Relaxed structures from a DFT study of Al(CH3)2 adsorbed on Al-terminated θ-CuAl2(001) precovered with 15.7 Al per nm²

They can include metastable forms and reference structures, such as a clean host or a free molecule. Learned potentials proposed many of the starting structures, and made any amorphous part.

A slab (Al88C2Cu24H6), relaxed in rev-vdW-DF2 with the first 48 atoms held:
120
Lattice="12.0884 0 0 0 12.0884 0 0 0 27.5" pbc="T T F"
Al 3.979 0.957 6
Al 10.023 0.957 6
Al 0.957 2.065 6
Al 7.001 2.065 6
Al 5.088 3.979 6
Al 11.132 3.979 6
Al 2.065 5.088 6
Al 8.11 5.088 6
Al 3.979 7.001 6
Al 10.023 7.001 6
Al 0.957 8.11 6
Al 7.001 8.11 6
Al 5.088 10.023 6
Al 11.132 10.023 6
Al 2.065 11.132 6
Al 8.11 11.132 6
Cu 0 0 7.218
Cu 6.044 0 7.218
Cu 3.022 3.022 7.218
Cu 9.066 3.022 7.218
Cu 0 6.044 7.218
Cu 6.044 6.044 7.218
Cu 3.022 9.066 7.218
Cu 9.066 9.066 7.218
Al 2.065 0.957 8.435
Al 8.11 0.957 8.435
Al 5.088 2.065 8.435
Al 11.132 2.065 8.435
Al 0.957 3.979 8.435
Al 7.001 3.979 8.435
Al 3.979 5.088 8.435
Al 10.023 5.088 8.435
Al 2.065 7.001 8.435
Al 8.11 7.001 8.435
Al 5.088 8.11 8.435
Al 11.132 8.11 8.435
Al 0.957 10.023 8.435
Al 7.001 10.023 8.435
Al 3.979 11.132 8.435
Al 10.023 11.132 8.435
Cu 0 0 9.653
Cu 6.044 0 9.653
Cu 3.022 3.022 9.653
Cu 9.066 3.022 9.653
Cu 0 6.044 9.653
Cu 6.044 6.044 9.653
Cu 3.022 9.066 9.653
Cu 9.066 9.066 9.653
Al 9.985 6.976 10.739
Al 10.004 0.935 10.819
Al 3.978 0.961 10.795
Al 0.952 2.07 10.831
Al 7.013 2.071 10.819
Al 5.05 4.028 10.838
Al 11.151 3.95 10.809
Al 2.082 5.097 10.845
Al 8.086 5.102 10.778
Al 1.004 8.055 10.817
Al 6.978 8.136 10.833
Al 5.113 10.015 10.841
Al 11.129 10.025 10.786
Al 2.096 11.15 10.773
Al 3.977 7.01 10.876
Al 8.093 11.133 10.871
Cu 2.997 3.039 12.121
Cu 9.067 3.025 12.124
Cu 0.006 5.985 12.121
Cu 5.991 6.087 12.138
Cu 3.045 9.04 12.138
Cu 9.048 9.129 12.135
Cu 0.004 12.08 12.12
Cu 6.1 0.03 12.151
Al 11.146 8.086 12.919
Al 0.905 9.949 12.924
Al 5.121 2.171 12.974
Al 6.997 3.992 13.037
Al 9.904 5.182 13.005
Al 2.057 0.949 13.133
Al 11.129 2.081 13.129
Al 4.018 11.135 13.106
Al 8.017 7.103 13.17
Al 10.026 11.231 13.233
Al 0.994 3.984 13.305
Al 3.888 5.119 13.301
Al 2.04 6.98 13.326
Al 8.143 1.015 13.359
Al 5.099 8.15 13.379
Al 7.022 10.085 13.42
Al 9.304 8.969 14.717
Al 5.892 0.321 14.776
Al 3.164 2.788 14.811
Al 6.147 5.885 14.769
Al 11.823 6.088 14.757
Al 2.82 9.256 14.759
Al 8.998 3.307 14.867
Al 0.356 11.727 14.909
Al 0.024 8.901 15.226
Al 0.336 2.318 15.443
Al 5.966 3.147 15.393
Al 10.041 0.857 15.46
Al 9.081 6.039 15.47
Al 3.125 12.075 15.518
Al 5.2 10.05 15.755
Al 7.218 8.005 16.11
Al 7.809 10.823 16.099
Al 1.457 4.521 16.172
Al 4.486 7.517 16.158
Al 4.096 4.87 16.262
Al 1.798 7.186 16.281
Al 7.675 1.457 16.484
Al 10.496 10.568 16.57
Al 0.185 8.82 17.962
H 10.382 7.045 18.208
H 2.036 10.646 18.152
C 11.046 7.584 18.901
C 1.479 10.016 18.863
H 2.214 9.419 19.429
H 11.625 6.834 19.465
H 10.413 8.133 19.618
H 0.963 10.681 19.574

A slab (Al88C2Cu24H6), relaxed in rev-vdW-DF2 with the first 48 atoms held:
120
Lattice="12.0884 0 0 0 12.0884 0 0 0 27.5" pbc="T T F"
Al 3.979 0.957 6
Al 10.023 0.957 6
Al 0.957 2.065 6
Al 7.001 2.065 6
Al 5.088 3.979 6
Al 11.132 3.979 6
Al 2.065 5.088 6
Al 8.11 5.088 6
Al 3.979 7.001 6
Al 10.023 7.001 6
Al 0.957 8.11 6
Al 7.001 8.11 6
Al 5.088 10.023 6
Al 11.132 10.023 6
Al 2.065 11.132 6
Al 8.11 11.132 6
Cu 0 0 7.218
Cu 6.044 0 7.218
Cu 3.022 3.022 7.218
Cu 9.066 3.022 7.218
Cu 0 6.044 7.218
Cu 6.044 6.044 7.218
Cu 3.022 9.066 7.218
Cu 9.066 9.066 7.218
Al 2.065 0.957 8.435
Al 8.11 0.957 8.435
Al 5.088 2.065 8.435
Al 11.132 2.065 8.435
Al 0.957 3.979 8.435
Al 7.001 3.979 8.435
Al 3.979 5.088 8.435
Al 10.023 5.088 8.435
Al 2.065 7.001 8.435
Al 8.11 7.001 8.435
Al 5.088 8.11 8.435
Al 11.132 8.11 8.435
Al 0.957 10.023 8.435
Al 7.001 10.023 8.435
Al 3.979 11.132 8.435
Al 10.023 11.132 8.435
Cu 0 0 9.653
Cu 6.044 0 9.653
Cu 3.022 3.022 9.653
Cu 9.066 3.022 9.653
Cu 0 6.044 9.653
Cu 6.044 6.044 9.653
Cu 3.022 9.066 9.653
Cu 9.066 9.066 9.653
Al 3.979 0.955 10.808
Al 7.042 2.014 10.845
Al 0.963 2.056 10.839
Al 5.094 3.966 10.795
Al 11.163 3.951 10.802
Al 2.092 5.122 10.795
Al 8.12 5.109 10.767
Al 10.006 7.011 10.771
Al 0.945 8.11 10.801
Al 6.975 8.135 10.838
Al 11.077 10.077 10.844
Al 2.081 11.159 10.795
Al 10.018 0.941 10.856
Al 3.983 7.01 10.871
Al 5.098 10.015 10.857
Al 8.096 11.148 10.882
Cu 0.027 0.037 12.129
Cu 3.02 3.048 12.054
Cu 9.112 3.018 12.12
Cu 0 6.047 12.124
Cu 6.012 6.043 12.141
Cu 3.002 9.036 12.147
Cu 9.029 9.123 12.136
Cu 6.055 0.024 12.165
Al 6.968 3.876 12.944
Al 9.928 5.189 12.998
Al 11.121 8.107 13.037
Al 0.851 9.986 12.956
Al 5.006 2.121 13.116
Al 0.941 3.959 13.075
Al 3.953 11.167 13.103
Al 8.041 7.096 13.176
Al 8.141 0.975 13.32
Al 2.086 1.115 13.26
Al 11.114 2.027 13.298
Al 3.951 5.01 13.256
Al 2.085 6.919 13.262
Al 5.083 8.112 13.316
Al 10.02 11.223 13.281
Al 6.994 10.061 13.38
Al 6.234 5.776 14.717
Al 2.726 9.203 14.719
Al 5.897 0.206 14.826
Al 9.019 3.281 14.767
Al 11.835 6.063 14.817
Al 9.242 8.979 14.763
Al 0.249 11.938 14.793
Al 2.213 4.982 15.319
Al 0.788 2.637 15.388
Al 6.3 2.981 15.403
Al 11.966 9.158 15.387
Al 3.524 2.418 15.456
Al 9.125 6.016 15.476
Al 3.042 11.847 15.578
Al 5.13 9.869 15.664
Al 4.337 7.298 15.912
Al 7.171 7.861 16.131
Al 10.654 1.604 16.171
Al 7.625 10.588 16.22
Al 10.254 11.046 16.236
Al 8.033 1.168 16.256
Al 1.581 7.403 16.348
Al 4.588 4.659 16.53
H 1.519 4.273 18.341
Al 3.191 6.332 18.312
C 2.03 4.907 19.079
H 4.636 8.382 19.084
C 4.139 7.53 19.571
H 2.635 4.254 19.73
H 1.261 5.39 19.705
H 4.906 6.963 20.124
H 3.424 7.929 20.309

A slab (Al88C2Cu24H6), relaxed in rev-vdW-DF2 with the first 48 atoms held:
120
Lattice="12.0884 0 0 0 12.0884 0 0 0 27.5" pbc="T T F"
Al 3.979 0.957 6
Al 10.023 0.957 6
Al 0.957 2.065 6
Al 7.001 2.065 6
Al 5.088 3.979 6
Al 11.132 3.979 6
Al 2.065 5.088 6
Al 8.11 5.088 6
Al 3.979 7.001 6
Al 10.023 7.001 6
Al 0.957 8.11 6
Al 7.001 8.11 6
Al 5.088 10.023 6
Al 11.132 10.023 6
Al 2.065 11.132 6
Al 8.11 11.132 6
Cu 0 0 7.218
Cu 6.044 0 7.218
Cu 3.022 3.022 7.218
Cu 9.066 3.022 7.218
Cu 0 6.044 7.218
Cu 6.044 6.044 7.218
Cu 3.022 9.066 7.218
Cu 9.066 9.066 7.218
Al 2.065 0.957 8.435
Al 8.11 0.957 8.435
Al 5.088 2.065 8.435
Al 11.132 2.065 8.435
Al 0.957 3.979 8.435
Al 7.001 3.979 8.435
Al 3.979 5.088 8.435
Al 10.023 5.088 8.435
Al 2.065 7.001 8.435
Al 8.11 7.001 8.435
Al 5.088 8.11 8.435
Al 11.132 8.11 8.435
Al 0.957 10.023 8.435
Al 7.001 10.023 8.435
Al 3.979 11.132 8.435
Al 10.023 11.132 8.435
Cu 0 0 9.653
Cu 6.044 0 9.653
Cu 3.022 3.022 9.653
Cu 9.066 3.022 9.653
Cu 0 6.044 9.653
Cu 6.044 6.044 9.653
Cu 3.022 9.066 9.653
Cu 9.066 9.066 9.653
Al 3.971 0.951 10.791
Al 10.019 0.957 10.831
Al 0.938 2.072 10.841
Al 7.021 2.051 10.817
Al 11.154 3.947 10.812
Al 5.058 4.003 10.839
Al 8.112 5.107 10.768
Al 10.008 6.993 10.764
Al 1.012 8.049 10.846
Al 6.981 8.139 10.834
Al 5.093 10.022 10.842
Al 11.136 10.008 10.807
Al 2.082 11.129 10.787
Al 8.13 11.161 10.812
Al 2.069 5.081 10.859
Al 3.958 6.996 10.867
Cu 6.066 0.018 12.079
Cu 3.012 3.023 12.136
Cu 9.075 2.982 12.147
Cu 0.02 5.989 12.139
Cu 6.019 6.082 12.114
Cu 3.058 9.07 12.148
Cu 9.072 9.097 12.114
Cu 12.043 12.058 12.13
Al 2.104 0.874 13.045
Al 5.147 2.069 13.037
Al 6.971 3.961 12.985
Al 9.944 5.152 12.999
Al 11.155 8.085 13.005
Al 0.928 9.923 12.981
Al 3.893 5.134 13.243
Al 8.072 7.075 13.181
Al 7.019 10.068 13.156
Al 4.114 11.127 13.224
Al 9.852 11.269 13.21
Al 11.068 1.99 13.303
Al 0.957 3.959 13.304
Al 2.059 7.022 13.333
Al 5.086 8.125 13.309
Al 7.92 1.026 13.451
Al 6.144 5.889 14.693
Al 9.304 8.98 14.749
Al 0.079 11.751 14.722
Al 3.222 2.839 14.766
Al 9.002 3.241 14.784
Al 11.873 6.104 14.797
Al 2.889 9.29 14.847
Al 5.508 0.514 15.327
Al 0.688 2.179 15.382
Al 6 3.251 15.391
Al 0.035 8.936 15.392
Al 5.585 9.915 15.42
Al 9.167 5.899 15.457
Al 8.027 11.261 15.505
Al 2.812 12.071 15.521
Al 10.375 1.25 16.136
Al 7.396 7.772 16.144
Al 1.476 4.534 16.224
Al 4.099 4.954 16.224
Al 1.899 7.19 16.215
Al 4.619 7.57 16.181
Al 7.715 1.599 16.53
Al 10.447 10.669 16.545
H 10.074 4.649 17.84
Al 11.966 2.829 17.879
H 1.647 1.017 18.54
C 10.675 4.143 18.612
C 1.007 1.732 19.08
H 11.2 4.92 19.192
H 9.977 3.627 19.293
H 1.664 2.375 19.689
H 0.372 1.155 19.772

A slab (Al88C2Cu24H6), relaxed in rev-vdW-DF2 with the first 48 atoms held:
120
Lattice="12.0884 0 0 0 12.0884 0 0 0 27.5" pbc="T T F"
Al 3.979 0.957 6
Al 10.023 0.957 6
Al 0.957 2.065 6
Al 7.001 2.065 6
Al 5.088 3.979 6
Al 11.132 3.979 6
Al 2.065 5.088 6
Al 8.11 5.088 6
Al 3.979 7.001 6
Al 10.023 7.001 6
Al 0.957 8.11 6
Al 7.001 8.11 6
Al 5.088 10.023 6
Al 11.132 10.023 6
Al 2.065 11.132 6
Al 8.11 11.132 6
Cu 0 0 7.218
Cu 6.044 0 7.218
Cu 3.022 3.022 7.218
Cu 9.066 3.022 7.218
Cu 0 6.044 7.218
Cu 6.044 6.044 7.218
Cu 3.022 9.066 7.218
Cu 9.066 9.066 7.218
Al 2.065 0.957 8.435
Al 8.11 0.957 8.435
Al 5.088 2.065 8.435
Al 11.132 2.065 8.435
Al 0.957 3.979 8.435
Al 7.001 3.979 8.435
Al 3.979 5.088 8.435
Al 10.023 5.088 8.435
Al 2.065 7.001 8.435
Al 8.11 7.001 8.435
Al 5.088 8.11 8.435
Al 11.132 8.11 8.435
Al 0.957 10.023 8.435
Al 7.001 10.023 8.435
Al 3.979 11.132 8.435
Al 10.023 11.132 8.435
Cu 0 0 9.653
Cu 6.044 0 9.653
Cu 3.022 3.022 9.653
Cu 9.066 3.022 9.653
Cu 0 6.044 9.653
Cu 6.044 6.044 9.653
Cu 3.022 9.066 9.653
Cu 9.066 9.066 9.653
Al 9.99 0.927 10.807
Al 3.96 0.953 10.789
Al 0.961 2.063 10.841
Al 7.002 2.074 10.805
Al 11.163 3.942 10.797
Al 5.04 4.039 10.845
Al 8.105 5.104 10.77
Al 10.006 6.989 10.766
Al 0.992 8.081 10.834
Al 6.981 8.138 10.838
Al 11.117 10.033 10.82
Al 2.07 11.138 10.799
Al 2.089 5.098 10.851
Al 3.971 7.019 10.883
Al 5.105 10.013 10.852
Al 8.098 11.131 10.873
Cu 6.078 0.032 12.14
Cu 12.064 0.002 12.069
Cu 2.991 3.01 12.128
Cu 9.06 3.01 12.105
Cu 0.021 6.002 12.108
Cu 6.013 6.103 12.146
Cu 3.004 9.068 12.145
Cu 9.051 9.112 12.159
Al 5.126 2.171 12.967
Al 6.997 3.993 13.021
Al 9.969 5.125 13.001
Al 11.192 8.121 12.958
Al 11.126 2.061 13.11
Al 0.885 10.055 13.062
Al 3.938 11.195 13.071
Al 8.077 7.048 13.17
Al 8.203 0.935 13.282
Al 1.906 0.97 13.252
Al 0.989 3.98 13.285
Al 3.909 5.099 13.295
Al 2.072 6.979 13.303
Al 5.065 8.161 13.335
Al 7.024 10.091 13.362
Al 10.139 11.168 13.355
Al 5.934 0.31 14.743
Al 11.882 6.087 14.736
Al 9.274 8.929 14.745
Al 3.184 2.784 14.801
Al 8.997 3.24 14.797
Al 6.157 5.911 14.756
Al 2.804 9.245 14.795
Al 0.523 11.617 15.336
Al 10.1 0.845 15.446
Al 0.377 2.269 15.415
Al 5.998 3.141 15.38
Al 9.173 5.938 15.401
Al 0.007 8.842 15.379
Al 3.232 12.073 15.549
Al 5.283 9.956 15.589
Al 7.806 10.829 16.107
Al 1.463 4.484 16.172
Al 4.115 4.85 16.249
Al 4.483 7.494 16.154
Al 1.827 7.128 16.267
Al 7.224 8 16.298
Al 7.709 1.445 16.467
Al 10.447 10.551 16.585
Al 8.601 6.455 18.008
H 6.74 4.635 18.257
H 10.752 7.919 18.281
C 7.545 5.036 18.892
C 10.154 7.261 18.93
H 8.199 4.197 19.183
H 10.822 6.469 19.309
H 7.083 5.427 19.814
H 9.823 7.856 19.798

A slab (Al88C2Cu24H6), relaxed in rev-vdW-DF2 with the first 48 atoms held:
120
Lattice="12.0884 0 0 0 12.0884 0 0 0 27.5" pbc="T T F"
Al 3.979 0.957 6
Al 10.023 0.957 6
Al 0.957 2.065 6
Al 7.001 2.065 6
Al 5.088 3.979 6
Al 11.132 3.979 6
Al 2.065 5.088 6
Al 8.11 5.088 6
Al 3.979 7.001 6
Al 10.023 7.001 6
Al 0.957 8.11 6
Al 7.001 8.11 6
Al 5.088 10.023 6
Al 11.132 10.023 6
Al 2.065 11.132 6
Al 8.11 11.132 6
Cu 0 0 7.218
Cu 6.044 0 7.218
Cu 3.022 3.022 7.218
Cu 9.066 3.022 7.218
Cu 0 6.044 7.218
Cu 6.044 6.044 7.218
Cu 3.022 9.066 7.218
Cu 9.066 9.066 7.218
Al 2.065 0.957 8.435
Al 8.11 0.957 8.435
Al 5.088 2.065 8.435
Al 11.132 2.065 8.435
Al 0.957 3.979 8.435
Al 7.001 3.979 8.435
Al 3.979 5.088 8.435
Al 10.023 5.088 8.435
Al 2.065 7.001 8.435
Al 8.11 7.001 8.435
Al 5.088 8.11 8.435
Al 11.132 8.11 8.435
Al 0.957 10.023 8.435
Al 7.001 10.023 8.435
Al 3.979 11.132 8.435
Al 10.023 11.132 8.435
Cu 0 0 9.653
Cu 6.044 0 9.653
Cu 3.022 3.022 9.653
Cu 9.066 3.022 9.653
Cu 0 6.044 9.653
Cu 6.044 6.044 9.653
Cu 3.022 9.066 9.653
Cu 9.066 9.066 9.653
Al 3.947 0.948 10.794
Al 9.987 0.929 10.802
Al 0.973 2.054 10.847
Al 6.996 2.082 10.798
Al 11.175 3.93 10.79
Al 5.038 4.045 10.835
Al 8.111 5.098 10.761
Al 10.023 6.989 10.773
Al 1.016 8.075 10.842
Al 6.966 8.149 10.81
Al 11.144 10.018 10.798
Al 2.059 11.132 10.812
Al 2.094 5.093 10.868
Al 3.97 7.016 10.882
Al 5.085 10.025 10.858
Al 8.1 11.131 10.868
Cu 12.043 0.01 12.047
Cu 6.059 0.041 12.146
Cu 2.985 2.997 12.141
Cu 9.068 2.99 12.112
Cu 0.035 6.002 12.121
Cu 6.014 6.098 12.131
Cu 2.993 9.072 12.167
Cu 9.075 9.095 12.154
Al 5.141 2.21 12.943
Al 11.27 8.157 12.936
Al 7.021 4.01 13.021
Al 10.036 5.057 13.04
Al 8.159 6.958 13.005
Al 11.133 2.048 13.132
Al 0.902 10.156 13.148
Al 3.903 11.219 13.069
Al 1.836 0.968 13.309
Al 8.159 0.951 13.309
Al 1.005 3.99 13.322
Al 3.958 5.083 13.307
Al 2.091 6.958 13.31
Al 5.056 8.12 13.329
Al 6.989 10.043 13.255
Al 10.076 11.169 13.277
Al 9.349 8.815 14.725
Al 5.841 0.404 14.77
Al 3.211 2.766 14.807
Al 9.013 3.224 14.821
Al 6.262 5.94 14.783
Al 11.865 6.119 14.772
Al 2.839 9.228 14.81
Al 6.022 3.189 15.376
Al 9.098 5.974 15.393
Al 0.061 8.826 15.388
Al 10.117 0.762 15.458
Al 0.385 2.225 15.455
Al 5.323 9.997 15.537
Al 7.915 10.977 15.64
Al 0.581 11.567 15.56
Al 3.229 12.054 15.576
Al 1.472 4.472 16.137
Al 4.556 7.514 16.114
Al 4.131 4.883 16.209
Al 1.883 7.101 16.282
Al 7.257 8.15 16.265
Al 7.723 1.473 16.479
Al 10.474 10.446 16.68
H 7.75 6.876 18.04
Al 8.23 10.024 18.056
C 7.739 7.931 18.38
H 8.681 7.968 18.965
H 6.885 8.032 19.067
C 7.701 10.816 19.777
H 7.976 11.88 19.818
H 6.61 10.744 19.918
H 8.186 10.306 20.625
